Relaxed point defects in InAl6Cu7O14 (P63/m)

Each is one defect in a periodic cell, named by the atoms that it adds and removes. Nearby atoms may have rearranged, and its site needn't be the most stable one. Unless it was free, the lattice is the bulk crystal's, which may come from another functional.

One In vacancy (Al36Cu42In5O84, charge -3), loosely relaxed in r2SCAN:
167
Lattice="0 0 11.3358 11.5668 6.6781 0 0 13.3562 0" pbc="T T T"
Al 4.41 3.751 0.002
Al 8.911 7.592 -0.001
Al 1.046 7.664 0.002
Al 6.117 8.622 0.001
In 7.712 13.356 0
O 0 4.451 0.938
O 3.857 11.133 0.937
O 7.714 17.807 0.938
O 0.624 1.806 1.027
O 2.78 3.515 0.959
O 5.09 5.264 0.982
O 2.015 6.319 0.982
O 9.694 6.314 1.027
O 7.135 7.328 0.958
O 4.466 8.454 0.981
O 1.655 9.194 0.958
O 9.362 9.206 0.976
O 6.628 10.192 0.965
O 1.254 11.916 1.027
O 8.939 11.946 0.996
O 5.878 13 0.997
O 3.294 14.004 0.976
O 10.997 14 0.965
O 8.322 15.124 0.996
O 5.514 15.879 0.965
O 10.483 16.861 0.976
Cu 0.594 1.722 2.814
Cu 2.749 3.484 2.814
Cu 0.006 4.42 2.814
Cu 7.738 4.471 2.815
Cu 5.091 5.265 2.82
Cu 2.015 6.318 2.82
Cu 9.78 6.328 2.815
Cu 7.178 7.316 2.814
Cu 4.467 8.453 2.819
Cu 1.644 9.236 2.814
Cu 9.372 9.198 2.828
Cu 6.627 10.178 2.825
Cu 3.827 11.143 2.814
Cu 8.943 11.939 2.833
Cu 1.199 11.985 2.815
Cu 5.87 13.001 2.834
Cu 3.28 14.001 2.828
Cu 11.009 14.004 2.825
Cu 8.326 15.13 2.834
Cu 5.504 15.888 2.825
Cu 10.485 16.873 2.828
O 0.608 1.774 4.674
O 2.774 3.506 4.694
O -0.001 4.451 4.718
O 5.091 5.262 4.671
O 2.014 6.317 4.67
O 9.73 6.317 4.676
O 7.146 7.328 4.695
O 4.466 8.456 4.669
O 1.651 9.202 4.694
O 9.362 9.205 4.703
O 6.631 10.188 4.7
O 3.858 11.133 4.718
O 1.234 11.945 4.676
O 8.944 11.945 4.682
O 5.875 12.997 4.683
O 3.292 14.005 4.702
O 10.998 14.004 4.701
O 8.32 15.129 4.683
O 5.51 15.878 4.7
O 10.484 16.862 4.703
O 7.715 17.807 4.718
In 0.003 0.004 5.668
Al 2.23 1.946 5.661
Al 4.427 3.764 5.659
Al 1.622 4.725 5.662
Al 6.667 5.719 5.663
In 3.856 6.68 5.655
Al 1.05 7.641 5.659
Al 8.769 7.636 5.662
Al 6.095 8.629 5.659
Al 3.283 9.591 5.663
Al 10.997 9.581 5.671
Al 8.288 10.445 5.669
Al 0.573 10.452 5.661
Al 5.476 11.406 5.673
Al 2.802 12.4 5.671
Al 10.52 12.393 5.672
In 7.714 13.354 5.677
Al 4.902 14.315 5.669
Al 9.948 15.311 5.669
Al 7.143 16.27 5.673
Al 9.339 18.088 5.671
O 3.855 2.228 6.614
O 1.086 3.174 6.628
O 6.06 4.157 6.631
O 3.25 4.906 6.648
O 0.571 6.031 6.631
O 8.278 6.031 6.628
O 5.696 7.039 6.648
O 2.626 8.091 6.648
O 0.004 8.905 6.615
O 7.713 8.903 6.614
O 4.939 9.848 6.631
O 2.208 10.831 6.628
O 9.92 10.832 6.638
O 4.425 12.707 6.638
O 8.795 16.528 6.638
O 10.336 8.091 6.659
O 7.104 11.581 6.661
O 1.841 13.717 6.658
O 9.556 13.718 6.661
O 6.479 14.771 6.66
O 10.962 18.262 6.657
Cu 1.085 3.162 8.502
Cu 6.067 4.148 8.506
Cu 3.244 4.905 8.497
Cu 0.562 6.03 8.506
Cu 8.289 6.035 8.502
Cu 5.701 7.035 8.497
Cu 2.626 8.096 8.497
Cu 10.371 8.052 8.519
Cu 7.743 8.893 8.517
Cu 4.944 9.857 8.505
Cu 2.198 10.837 8.502
Cu 9.927 10.799 8.518
Cu 7.104 11.582 8.511
Cu 4.392 12.719 8.518
Cu 1.79 13.707 8.517
Cu 9.555 13.717 8.511
Cu 6.479 14.772 8.511
Cu 3.83 15.564 8.518
Cu 11.565 15.615 8.518
Cu 8.821 16.553 8.518
Cu 10.977 18.312 8.519
O 3.248 4.91 10.335
O 5.694 7.035 10.335
O 2.631 8.09 10.335
O 10.316 8.119 10.307
O 7.104 11.582 10.35
O 1.876 13.72 10.304
O 9.554 13.717 10.35
O 6.481 14.771 10.349
O 10.947 18.229 10.307
O 3.855 2.227 10.395
O 1.088 3.174 10.355
O 6.056 4.156 10.366
O 0.574 6.035 10.366
O 8.277 6.031 10.355
O 0.004 8.906 10.394
O 7.714 8.903 10.394
O 4.943 9.844 10.365
O 2.209 10.83 10.354
O 9.915 10.842 10.373
O 4.434 12.707 10.374
O 8.79 16.52 10.374
Al 2.121 1.844 11.334
Al 1.616 4.698 11.334
Al 6.694 5.727 11.333
In 3.856 6.679 11.332
Al 11.031 9.436 11.335
Al 3.263 9.611 11.332
Al 8.307 10.426 11.334
Al 0.542 10.599 11.335
Al 5.455 11.415 11.33
Al 2.658 12.443 11.334
Al 10.525 12.371 11.33
Al 4.878 14.307 11.335
Al 9.955 15.337 11.335
Al 7.16 16.284 11.33
Al 9.448 18.19 11.334

One In vacancy (Al36Cu42In5O84, charge -2, atomic moments summing to 1.1 μB), loosely relaxed in r2SCAN:
167
Lattice="0 0 11.3358 11.5668 6.6781 0 0 13.3562 0" pbc="T T T"
Al 4.411 3.75 0.002
Al 1.048 7.663 0.002
Al 6.115 8.623 0.002
Al 8.306 10.427 -0.001
Al 0.542 10.595 0.001
Al 2.661 12.441 0.001
In 7.712 13.355 0
Al 4.879 14.307 -0.001
Al 9.954 15.335 0.001
Al 9.444 18.188 0
O 0 4.447 0.939
O 3.855 11.134 0.938
O 7.716 17.809 0.94
O 0.622 1.799 1.026
O 2.778 3.513 0.96
O 5.09 5.263 0.983
O 2.014 6.317 0.985
O 9.698 6.316 1.028
O 7.137 7.327 0.96
O 4.467 8.455 0.984
O 1.655 9.195 0.961
O 9.364 9.205 0.976
O 6.629 10.191 0.967
O 1.25 11.919 1.028
O 8.941 11.945 0.996
O 5.876 13 0.996
O 3.291 14.004 0.976
O 10.998 14.001 0.966
O 8.322 15.126 0.996
O 5.513 15.878 0.967
O 10.483 16.863 0.976
Cu 0.603 1.75 2.811
Cu 2.752 3.486 2.814
Cu 0.002 4.425 2.813
Cu 7.735 4.468 2.814
Cu 5.09 5.265 2.82
Cu 2.014 6.32 2.821
Cu 9.755 6.327 2.814
Cu 7.175 7.319 2.814
Cu 4.468 8.453 2.821
Cu 1.645 9.234 2.815
Cu 9.368 9.201 2.828
Cu 6.626 10.18 2.825
Cu 3.833 11.143 2.814
Cu 8.941 11.941 2.833
Cu 1.212 11.968 2.815
Cu 5.872 12.999 2.833
Cu 3.282 13.998 2.827
Cu 11.008 14.007 2.826
Cu 8.326 15.128 2.833
Cu 5.503 15.886 2.825
Cu 10.486 16.873 2.829
O 0.609 1.774 4.671
O 2.774 3.505 4.692
O 0.001 4.451 4.714
O 5.091 5.262 4.669
O 2.013 6.317 4.668
O 9.73 6.318 4.673
O 7.146 7.326 4.692
O 4.467 8.455 4.67
O 1.651 9.202 4.693
O 9.364 9.203 4.701
O 6.631 10.188 4.699
O 3.857 11.133 4.716
O 1.233 11.945 4.674
O 8.945 11.944 4.681
O 5.873 12.997 4.681
O 3.289 14.004 4.701
O 10.999 14.005 4.7
O 8.321 15.13 4.682
O 5.509 15.878 4.699
O 10.486 16.864 4.703
O 7.715 17.808 4.715
Al 2.232 1.946 5.662
Al 4.428 3.766 5.66
Al 1.623 4.726 5.664
Al 6.666 5.72 5.664
In 3.855 6.678 5.658
Al 1.051 7.64 5.66
Al 8.765 7.638 5.662
Al 6.095 8.63 5.66
Al 3.284 9.591 5.664
Al 10.996 9.585 5.671
Al 8.286 10.445 5.668
Al 0.574 10.452 5.662
Al 5.476 11.406 5.672
Al 2.803 12.399 5.67
Al 10.52 12.394 5.672
In 0.006 13.357 5.667
In 7.712 13.356 5.674
Al 4.904 14.315 5.667
Al 9.947 15.31 5.668
Al 7.142 16.269 5.672
Al 9.338 18.086 5.67
O 3.855 2.227 6.616
O 1.085 3.171 6.628
O 6.061 4.157 6.632
O 0.571 6.03 6.632
O 8.282 6.031 6.629
O 5.698 7.039 6.649
O 0.003 8.906 6.617
O 7.713 8.904 6.617
O 4.939 9.848 6.632
O 2.206 10.833 6.63
O 9.919 10.833 6.64
O 4.424 12.708 6.64
O 8.795 16.529 6.641
O 3.25 4.904 6.65
O 2.625 8.092 6.65
O 10.337 8.09 6.658
O 7.104 11.581 6.662
O 1.841 13.717 6.662
O 9.556 13.718 6.662
O 6.479 14.772 6.662
O 10.961 18.262 6.662
Cu 1.084 3.162 8.502
Cu 6.068 4.151 8.505
Cu 3.245 4.907 8.498
Cu 0.562 6.028 8.505
Cu 8.288 6.038 8.503
Cu 5.698 7.036 8.498
Cu 2.629 8.094 8.498
Cu 10.359 8.066 8.517
Cu 0.002 8.932 8.519
Cu 7.737 8.893 8.518
Cu 4.945 9.855 8.505
Cu 2.201 10.834 8.503
Cu 9.927 10.8 8.517
Cu 7.103 11.582 8.51
Cu 4.396 12.715 8.518
Cu 1.816 13.708 8.519
Cu 9.556 13.715 8.51
Cu 6.48 14.772 8.51
Cu 3.835 15.568 8.517
Cu 8.817 16.55 8.518
Cu 10.967 18.285 8.522
O 3.249 4.908 10.336
O 5.695 7.036 10.336
O 2.629 8.091 10.334
O 10.32 8.116 10.304
O 7.104 11.582 10.347
O 1.872 13.719 10.304
O 9.556 13.718 10.347
O 6.481 14.772 10.347
O 10.948 18.235 10.307
O 3.853 2.225 10.393
O 1.088 3.172 10.355
O 6.057 4.157 10.365
O 0.573 6.034 10.365
O 8.28 6.032 10.355
O 0.003 8.909 10.394
O 7.716 8.901 10.394
O 4.942 9.845 10.364
O 2.207 10.831 10.355
O 9.916 10.84 10.371
O 4.432 12.708 10.372
O 8.792 16.522 10.372
Al 2.125 1.847 11.332
Al 1.616 4.7 11.332
Al 6.692 5.727 11.332
In 3.854 6.682 11.332
Al 8.908 7.595 11.333
Al 11.029 9.439 11.332
Al 3.264 9.608 11.333
Al 5.455 11.413 11.33
Al 10.524 12.372 11.33
Al 7.159 16.284 11.33

One interstitial O atom (Al36Cu42In6O85, charge -2), loosely relaxed in r2SCAN:
169
Lattice="0 0 11.3358 11.5668 6.6781 0 0 13.3562 0" pbc="T T T"
In 3.852 6.68 0.011
Al 8.29 10.442 0.004
In 7.713 13.356 -0.001
Al 4.894 14.313 0.003
Al 9.944 15.318 0.004
In 0.002 0.005 0.488
O 2.789 3.527 0.943
O 7.116 7.334 0.943
O 1.656 9.178 0.944
O 9.367 9.199 0.949
O 3.881 11.122 0.919
O 11.559 11.16 0.92
O 3.279 14.003 0.948
O 10.483 16.873 0.948
O 7.688 17.791 0.922
O 0.654 1.918 0.959
O 5.086 5.262 0.983
O 2.01 6.32 0.984
O 9.579 6.289 0.959
O 4.465 8.456 0.983
O 6.638 10.184 0.958
O 1.33 11.832 0.958
O 8.945 11.946 0.983
O 5.87 12.995 0.981
O 10.995 14.017 0.958
O 8.315 15.133 0.983
O 5.497 15.873 0.957
Cu 0.661 1.933 2.828
Cu 2.738 3.493 2.826
Cu 0.015 4.428 2.828
Cu 7.721 4.48 2.828
Cu 5.087 5.254 2.825
Cu 2.005 6.324 2.825
Cu 9.562 6.28 2.829
O 11.564 6.68 2.83
Cu 7.173 7.306 2.826
Cu 4.471 8.458 2.825
Cu 1.652 9.24 2.826
Cu 9.368 9.202 2.827
Cu 6.63 10.166 2.827
Cu 3.823 11.131 2.828
Cu 1.339 11.819 2.828
Cu 8.958 11.935 2.828
Cu 5.852 12.99 2.827
Cu 3.28 14.003 2.826
Cu 11.013 14.018 2.827
Cu 8.32 15.149 2.829
Cu 5.489 15.889 2.826
Cu 10.479 16.873 2.827
O 0.652 1.916 4.7
O 2.789 3.526 4.71
O 5.088 5.262 4.669
O 2.01 6.32 4.668
O 9.581 6.288 4.701
O 7.117 7.333 4.71
O 4.466 8.457 4.668
O 1.656 9.179 4.71
O 9.367 9.198 4.707
O 6.638 10.184 4.698
O 3.881 11.123 4.737
O 11.56 11.16 4.736
O 1.33 11.833 4.701
O 8.944 11.947 4.675
O 5.871 12.995 4.674
O 3.278 14.003 4.705
O 10.994 14.017 4.698
O 8.316 15.132 4.676
O 5.497 15.872 4.697
O 10.483 16.874 4.707
O 7.689 17.791 4.736
In 0 0.003 5.177
In 3.853 6.68 5.64
Al 2.216 1.948 5.698
Al 4.417 3.768 5.658
Al 1.622 4.735 5.665
Al 6.655 5.719 5.665
Al 1.052 7.648 5.659
Al 8.77 7.627 5.699
Al 6.095 8.623 5.659
Al 3.286 9.585 5.665
Al 11.004 9.581 5.707
Al 8.291 10.442 5.653
Al 0.576 10.464 5.7
Al 5.479 11.402 5.667
Al 2.792 12.394 5.707
Al 10.52 12.403 5.667
In 7.709 13.355 5.661
Al 4.893 14.313 5.652
Al 9.946 15.32 5.653
Al 7.131 16.269 5.667
Al 9.334 18.099 5.707
O 6.039 4.147 6.633
O 0.568 6.054 6.633
O 10.382 8.036 6.623
O 7.72 8.905 6.618
O 4.956 9.839 6.633
O 9.91 10.832 6.639
O 4.423 12.715 6.639
O 1.765 13.704 6.624
O 3.848 15.576 6.617
O 11.562 15.592 6.618
O 8.796 16.525 6.639
O 10.982 18.333 6.624
O 1.095 3.217 6.662
O 3.254 4.92 6.656
O 8.233 6.021 6.663
O 5.678 7.039 6.655
O 2.631 8.079 6.656
O 2.236 10.801 6.662
O 7.106 11.584 6.654
O 9.548 13.723 6.652
O 6.475 14.768 6.652
Cu 1.101 3.226 8.496
Cu 6.042 4.142 8.493
Cu 3.262 4.946 8.494
Cu 8.223 6.022 8.496
Cu 0.563 6.054 8.494
Cu 5.654 7.034 8.494
Cu 10.46 7.945 8.496
Cu 2.646 8.06 8.494
Cu 7.734 8.901 8.495
Cu 4.958 9.842 8.493
Cu 2.24 10.791 8.495
Cu 9.91 10.808 8.495
Cu 7.11 11.588 8.496
Cu 4.402 12.727 8.495
Cu 1.648 13.682 8.496
Cu 9.543 13.724 8.495
Cu 6.477 14.762 8.495
Cu 3.839 15.567 8.494
Cu 11.557 15.605 8.495
Cu 8.817 16.538 8.495
Cu 11.02 18.445 8.498
O 1.095 3.218 10.329
O 3.254 4.918 10.333
O 8.233 6.021 10.33
O 5.679 7.039 10.334
O 2.63 8.08 10.333
O 2.237 10.801 10.328
O 7.106 11.585 10.339
O 9.548 13.721 10.338
O 6.477 14.767 10.34
O 6.041 4.146 10.356
O 0.567 6.053 10.356
O 10.384 8.035 10.37
O 7.721 8.905 10.374
O 4.955 9.839 10.355
O 9.911 10.831 10.354
O 4.422 12.715 10.354
O 1.765 13.702 10.368
O 3.848 15.575 10.373
O 11.561 15.592 10.374
O 8.797 16.526 10.354
O 10.982 18.333 10.372
Al 2.213 1.947 11.293
Al 4.418 3.767 11.332
Al 1.622 4.735 11.328
Al 6.655 5.718 11.327
Al 1.052 7.647 11.332
Al 8.771 7.626 11.293
Al 6.095 8.624 11.332
Al 3.285 9.585 11.327
Al 11.006 9.579 11.286
Al 0.577 10.464 11.293
Al 5.478 11.4 11.325
Al 2.789 12.393 11.286
Al 10.519 12.404 11.325
Al 7.131 16.269 11.325
Al 9.333 18.101 11.286

One interstitial O atom (Al36Cu42In6O85, charge -1, atomic moments summing to 1 μB), loosely relaxed in r2SCAN:
169
Lattice="0 0 11.3358 11.5668 6.6781 0 0 13.3562 0" pbc="T T T"
In 3.853 6.679 0.006
Al 8.288 10.443 0.003
Al 4.895 14.312 0.002
Al 9.943 15.314 0.002
In 0.001 0.004 0.381
O 3.873 11.125 0.929
O 11.561 11.152 0.934
O 7.692 17.793 0.929
O 0.65 1.903 0.97
O 2.783 3.521 0.956
O 5.086 5.262 0.988
O 2.012 6.318 0.989
O 9.605 6.289 0.962
O 7.124 7.331 0.954
O 4.464 8.453 0.987
O 1.654 9.182 0.951
O 9.368 9.197 0.955
O 6.636 10.183 0.961
O 1.308 11.851 0.961
O 8.943 11.945 0.985
O 5.87 12.994 0.982
O 3.277 14.003 0.954
O 10.995 14.013 0.961
O 8.315 15.13 0.984
O 5.498 15.873 0.96
O 10.482 16.871 0.952
O 0.012 0.093 2.83
Cu 0.665 1.921 2.83
Cu 2.768 3.506 2.826
Cu 7.723 4.466 2.828
Cu 5.089 5.264 2.828
Cu 2.016 6.334 2.828
Cu 9.617 6.287 2.828
Cu 7.168 7.311 2.826
Cu 4.464 8.451 2.827
Cu 1.645 9.237 2.827
Cu 9.345 9.223 2.827
Cu 6.626 10.17 2.826
Cu 3.827 11.132 2.827
Cu 11.565 11.142 2.828
Cu 1.296 11.859 2.826
Cu 8.941 11.948 2.828
Cu 5.867 12.991 2.826
Cu 3.31 14.001 2.826
Cu 11.009 14.024 2.827
Cu 8.316 15.134 2.828
Cu 5.499 15.885 2.826
Cu 10.474 16.852 2.826
O 0.65 1.903 4.689
O 2.784 3.522 4.699
O 5.086 5.264 4.668
O 2.013 6.318 4.668
O 9.605 6.289 4.694
O 7.125 7.33 4.701
O 4.465 8.453 4.668
O 1.654 9.182 4.704
O 9.368 9.198 4.701
O 6.636 10.182 4.694
O 3.874 11.124 4.727
O 11.562 11.152 4.723
O 1.308 11.851 4.693
O 8.943 11.946 4.673
O 5.871 12.994 4.671
O 3.278 14.003 4.7
O 10.995 14.013 4.695
O 8.315 15.129 4.674
O 5.498 15.873 4.693
O 10.483 16.872 4.701
O 7.693 17.794 4.727
In 0 0.002 5.277
Al 2.223 1.949 5.697
Al 4.422 3.767 5.658
Al 1.623 4.736 5.666
Al 6.656 5.717 5.665
In 3.853 6.68 5.654
Al 1.052 7.645 5.658
Al 8.768 7.626 5.694
Al 6.093 8.624 5.658
Al 3.284 9.584 5.664
Al 11.001 9.585 5.704
Al 8.288 10.443 5.654
Al 0.576 10.459 5.694
Al 5.477 11.402 5.666
Al 2.791 12.391 5.7
Al 10.518 12.403 5.666
In 7.706 13.354 5.667
Al 4.896 14.311 5.653
Al 9.945 15.317 5.653
Al 7.132 16.267 5.666
Al 9.332 18.094 5.702
O 6.044 4.148 6.631
O 0.567 6.046 6.63
O 10.379 8.043 6.624
O 7.72 8.903 6.614
O 4.95 9.84 6.63
O 9.912 10.832 6.635
O 4.419 12.712 6.634
O 1.773 13.706 6.626
O 3.85 15.577 6.614
O 11.562 15.59 6.615
O 8.795 16.525 6.635
O 10.978 18.322 6.628
O 1.092 3.208 6.654
O 3.253 4.911 6.655
O 8.241 6.021 6.656
O 5.686 7.04 6.655
O 2.627 8.082 6.657
O 2.23 10.805 6.656
O 7.104 11.58 6.653
O 9.549 13.721 6.651
O 6.473 14.769 6.652
Cu 1.098 3.217 8.496
Cu 6.048 4.142 8.494
Cu 3.259 4.931 8.496
Cu 0.561 6.047 8.494
Cu 8.231 6.022 8.496
Cu 5.668 7.036 8.496
Cu 10.451 7.956 8.494
Cu 2.637 8.068 8.496
Cu 7.732 8.901 8.494
Cu 4.953 9.844 8.493
Cu 2.234 10.795 8.495
Cu 9.911 10.81 8.495
Cu 7.107 11.585 8.496
Cu 4.402 12.723 8.494
Cu 1.663 13.683 8.494
Cu 9.544 13.723 8.495
Cu 6.476 14.763 8.495
Cu 3.842 15.567 8.494
Cu 11.556 15.601 8.494
Cu 8.814 16.536 8.494
Cu 11.013 18.427 8.495
O 1.092 3.209 10.339
O 3.252 4.911 10.338
O 8.241 6.021 10.336
O 5.685 7.039 10.338
O 2.627 8.081 10.337
O 2.23 10.805 10.335
O 7.104 11.581 10.34
O 9.549 13.72 10.338
O 6.474 14.767 10.341
O 3.848 2.221 10.376
O 6.045 4.147 10.359
O 0.566 6.045 10.361
O 10.379 8.042 10.366
O 7.721 8.903 10.377
O 4.95 9.839 10.359
O 9.913 10.831 10.357
O 4.419 12.712 10.356
O 1.773 13.706 10.364
O 11.561 15.59 10.376
O 8.795 16.525 10.355
O 10.978 18.322 10.364
Al 2.221 1.948 11.295
Al 4.421 3.767 11.334
Al 1.622 4.735 11.328
Al 6.656 5.716 11.328
Al 1.051 7.645 11.334
Al 8.769 7.626 11.298
Al 6.093 8.624 11.334
Al 3.284 9.585 11.328
Al 11.001 9.583 11.289
Al 0.576 10.458 11.298
Al 5.476 11.4 11.325
Al 2.791 12.391 11.291
Al 10.516 12.403 11.326
In 7.713 13.355 11.329
Al 7.133 16.267 11.326
Al 9.331 18.094 11.29

One interstitial Cu atom (Al36Cu43In6O84, charge +1), loosely relaxed in r2SCAN:
169
Lattice="0 0 11.3358 11.5668 6.6781 0 0 13.3562 0" pbc="T T T"
Al 4.434 3.769 0.013
Al 1.622 4.733 0.004
Al 6.658 5.719 0.004
In 3.853 6.681 0.01
Al 1.048 7.632 0.012
Al 8.748 7.65 -0.001
Al 6.085 8.635 0.013
Al 3.284 9.585 0.001
Al 8.279 10.454 0.009
Al 5.481 11.408 0.002
Al 10.512 12.4 0.003
In 7.714 13.356 0.007
Al 4.912 14.317 0.007
Al 9.94 15.299 0.008
Al 7.138 16.261 0.003
O 0.591 1.725 0.939
O 9.777 6.327 0.939
O 1.197 11.984 0.935
O 2.767 3.503 0.981
O 0 4.447 0.959
O 7.715 4.456 0.959
O 5.088 5.265 1.007
O 2.014 6.318 1.008
O 7.147 7.325 0.982
O 4.462 8.455 1.006
O 1.649 9.209 0.98
O 9.369 9.195 0.961
O 6.627 10.189 0.982
O 3.847 11.134 0.956
O 8.943 11.942 1.004
O 5.87 12.997 1.002
O 3.278 14.003 0.958
O 10.997 14.003 0.981
O 8.319 15.131 1.005
O 5.509 15.879 0.982
O 10.486 16.874 0.959
Cu 11.544 6.696 2.155
Cu 0.722 2.059 2.813
Cu 2.816 3.542 2.846
Cu 5.074 5.275 2.849
Cu 2.028 6.327 2.849
Cu 9.419 6.254 2.813
Cu 7.093 7.349 2.847
Cu 4.461 8.437 2.848
Cu 1.655 9.158 2.844
Cu 9.363 9.21 2.827
Cu 6.618 10.182 2.847
Cu 3.916 11.115 2.842
Cu 11.547 11.197 2.845
Cu 1.415 11.731 2.806
Cu 8.93 11.96 2.845
Cu 5.889 13.002 2.844
Cu 3.293 14.004 2.823
Cu 11.004 14 2.847
Cu 8.312 15.11 2.846
Cu 5.508 15.889 2.848
Cu 10.474 16.86 2.825
Cu 7.658 17.756 2.845
O 0.626 1.832 4.649
O 1.268 11.902 4.644
O 2.782 3.522 4.707
O 7.694 4.445 4.727
O 5.084 5.269 4.688
O 2.017 6.32 4.688
O 9.667 6.308 4.65
O 7.124 7.33 4.707
O 4.461 8.451 4.688
O 1.655 9.188 4.704
O 9.358 9.208 4.689
O 6.627 10.186 4.709
O 3.869 11.125 4.725
O 11.565 11.149 4.727
O 8.943 11.949 4.684
O 5.874 12.996 4.684
O 3.291 14.007 4.685
O 10.998 14.007 4.709
O 8.313 15.129 4.686
O 5.504 15.881 4.709
O 10.479 16.861 4.687
In 0.001 0.003 5.507
Al 2.235 1.955 5.663
Al 4.428 3.772 5.678
Al 1.622 4.736 5.685
Al 6.654 5.719 5.686
In 3.854 6.679 5.686
Al 1.049 7.637 5.677
Al 8.753 7.641 5.664
Al 6.085 8.631 5.678
Al 3.285 9.586 5.682
Al 10.995 9.598 5.67
Al 0.572 10.443 5.661
Al 8.282 10.452 5.665
Al 5.481 11.406 5.682
Al 2.809 12.395 5.667
Al 10.514 12.404 5.684
In 7.712 13.353 5.684
Al 4.903 14.315 5.664
Al 9.942 15.308 5.664
Al 7.133 16.265 5.684
Al 9.323 18.083 5.67
O 3.849 2.222 6.617
O 1.084 3.177 6.639
O 0.567 6.036 6.649
O 8.273 6.031 6.64
O 10.354 8.07 6.605
O 7.718 8.906 6.618
O 4.938 9.848 6.648
O 2.205 10.833 6.635
O 9.915 10.83 6.64
O 4.418 12.712 6.637
O 1.807 13.711 6.603
O 11.562 15.592 6.617
O 8.796 16.53 6.639
O 10.967 18.293 6.603
O 6.055 4.156 6.651
O 3.247 4.904 6.676
O 5.695 7.042 6.676
O 2.619 8.095 6.674
O 7.103 11.581 6.67
O 9.552 13.722 6.669
O 6.473 14.771 6.667
Cu 10.314 8.119 8.438
Cu 1.874 13.721 8.434
Cu 10.942 18.232 8.436
Cu 3.867 2.237 8.506
Cu 1.092 3.188 8.504
Cu 6.061 4.148 8.517
Cu 3.25 4.914 8.519
Cu 0.559 6.035 8.516
Cu 8.26 6.033 8.506
Cu 5.687 7.04 8.519
Cu 2.626 8.085 8.516
Cu 0 8.891 8.505
Cu 7.697 8.912 8.507
Cu 4.944 9.856 8.515
Cu 2.21 10.818 8.5
Cu 9.916 10.837 8.506
Cu 7.105 11.591 8.512
Cu 4.426 12.707 8.504
Cu 9.543 13.718 8.511
Cu 6.482 14.765 8.51
Cu 8.788 16.527 8.506
O 10.284 8.149 10.287
O 1.917 13.733 10.281
O 10.932 18.187 10.284
O 3.867 2.234 10.395
O 1.082 3.168 10.374
O 6.063 4.158 10.383
O 3.249 4.902 10.362
O 0.568 6.027 10.382
O 8.283 6.033 10.375
O 5.697 7.042 10.362
O 2.62 8.093 10.359
O 7.699 8.912 10.396
O 4.935 9.85 10.381
O 2.201 10.835 10.369
O 9.912 10.846 10.373
O 7.103 11.584 10.354
O 4.438 12.706 10.371
O 9.55 13.716 10.352
O 6.48 14.769 10.353
O 11.566 15.568 10.395
O 8.784 16.517 10.373
In 0.006 13.356 10.882
Al 2.249 1.955 11.332
Al 10.986 9.602 11.327
Al 0.569 10.43 11.331
Al 2.821 12.399 11.322
Al 9.324 18.069 11.326
